Relaxed structures: RbAuF6

In RbAuF6, every Au atom was replaced by Cu or Ag. Each began in the structure of RbAuF6, and the atoms and the lattice relaxed within its symmetry.

RbAuF6 (R-3), relaxed in r2SCAN+rVV10 (VASP):
{"group": "R-3", "cell": {"a": 7.475, "c": 7.407}, "sites": [["Au", "3b", 0, 0, 0.5], ["F", "18f", 0.051, 0.824, 0.6545], ["Rb", "3a", 0, 0, 0]]}

RbAuF6 (R-3), relaxed in PBEsol+D3(BJ) (SIESTA):
{"group": "R-3", "cell": {"a": 7.535, "c": 7.411}, "sites": [["Au", "3b", 0, 0, 0.5], ["F", "18f", 0.0522, 0.8259, 0.656], ["Rb", "3a", 0, 0, 0]]}

RbCuF6 (R-3), relaxed in HSE06 (VASP):
{"group": "R-3", "cell": {"a": 7.635, "c": 7.487}, "sites": [["Cu", "3b", 0, 0, 0.5], ["F", "18f", 0.0615, 0.8513, 0.6378], ["Rb", "3a", 0, 0, 0]]}

RbCuF6 (R-3), relaxed in PBEsol (VASP):
{"group": "R-3", "cell": {"a": 7.444, "c": 7.349}, "sites": [["Cu", "3b", 0, 0, 0.5], ["F", "18f", 0.0548, 0.8395, 0.6417], ["Rb", "3a", 0, 0, 0]]}

RbCuF6 (R-3), relaxed in r2SCAN (VASP):
{"group": "R-3", "cell": {"a": 7.386, "c": 7.331}, "sites": [["Cu", "3b", 0, 0, 0.5], ["F", "18f", 0.0519, 0.8363, 0.6413], ["Rb", "3a", 0, 0, 0]]}

RbCuF6 (R-3), relaxed in r2SCAN+rVV10 (VASP):
{"group": "R-3", "cell": {"a": 7.283, "c": 7.232}, "sites": [["Cu", "3b", 0, 0, 0.5], ["F", "18f", 0.0498, 0.832, 0.643], ["Rb", "3a", 0, 0, 0]]}

RbCuF6 (R-3), relaxed in PBEsol+D3(BJ) (SIESTA):
{"group": "R-3", "cell": {"a": 7.298, "c": 7.242}, "sites": [["Cu", "3b", 0, 0, 0.5], ["F", "18f", 0.0482, 0.8301, 0.6442], ["Rb", "3a", 0, 0, 0]]}

RbAgF6 (R-3), relaxed in PBEsol (VASP) (doubtful: two programs disagree under PBEsol):
{"group": "R-3", "cell": {"a": 7.636, "c": 7.501}, "sites": [["Ag", "3b", 0, 0, 0.5], ["F", "18f", 0.0589, 0.8364, 0.6502], ["Rb", "3a", 0, 0, 0]]}

RbAgF6 (R-3), relaxed in r2SCAN (VASP) (doubtful: two programs disagree under PBEsol):
{"group": "R-3", "cell": {"a": 7.555, "c": 7.471}, "sites": [["Ag", "3b", 0, 0, 0.5], ["F", "18f", 0.054, 0.83, 0.6505], ["Rb", "3a", 0, 0, 0]]}

RbAgF6 (R-3), relaxed in r2SCAN+rVV10 (VASP):
{"group": "R-3", "cell": {"a": 7.445, "c": 7.357}, "sites": [["Ag", "3b", 0, 0, 0.5], ["F", "18f", 0.051, 0.8249, 0.6527], ["Rb", "3a", 0, 0, 0]]}

RbAgF6 (R-3), relaxed in PBEsol+D3(BJ) (SIESTA):
{"group": "R-3", "cell": {"a": 7.502, "c": 7.374}, "sites": [["Ag", "3b", 0, 0, 0.5], ["F", "18f", 0.0503, 0.8246, 0.6548], ["Rb", "3a", 0, 0, 0]]}

RbCuF6 (R-3), held on the lattice of RbAuF6, relaxed in HSE06 (VASP):
{"group": "R-3", "cell": {"a": 7.803, "c": 7.742}, "sites": [["Cu", "3b", 0, 0, 0.5], ["F", "18f", 0.0766, 0.8674, 0.6336], ["Rb", "3a", 0, 0, 0]]}

RbCuF6 (R-3), held on the lattice of RbAuF6, relaxed in PBEsol (VASP):
{"group": "R-3", "cell": {"a": 7.68, "c": 7.568}, "sites": [["Cu", "3b", 0, 0, 0.5], ["F", "18f", 0.0619, 0.8509, 0.6381], ["Rb", "3a", 0, 0, 0]]}

RbCuF6 (R-3), held on the lattice of RbAuF6, relaxed in r2SCAN (VASP):
{"group": "R-3", "cell": {"a": 7.588, "c": 7.526}, "sites": [["Cu", "3b", 0, 0, 0.5], ["F", "18f", 0.0562, 0.8446, 0.638], ["Rb", "3a", 0, 0, 0]]}

RbCuF6 (R-3), held on the lattice of RbAuF6, relaxed in r2SCAN+rVV10 (VASP):
{"group": "R-3", "cell": {"a": 7.475, "c": 7.405}, "sites": [["Cu", "3b", 0, 0, 0.5], ["F", "18f", 0.0521, 0.8389, 0.6401], ["Rb", "3a", 0, 0, 0]]}

RbCuF6 (R-3), held on the lattice of RbAuF6, relaxed in PBEsol+D3(BJ) (SIESTA):
{"group": "R-3", "cell": {"a": 7.537, "c": 7.412}, "sites": [["Cu", "3b", 0, 0, 0.5], ["F", "18f", 0.0511, 0.8384, 0.6413], ["Rb", "3a", 0, 0, 0]]}
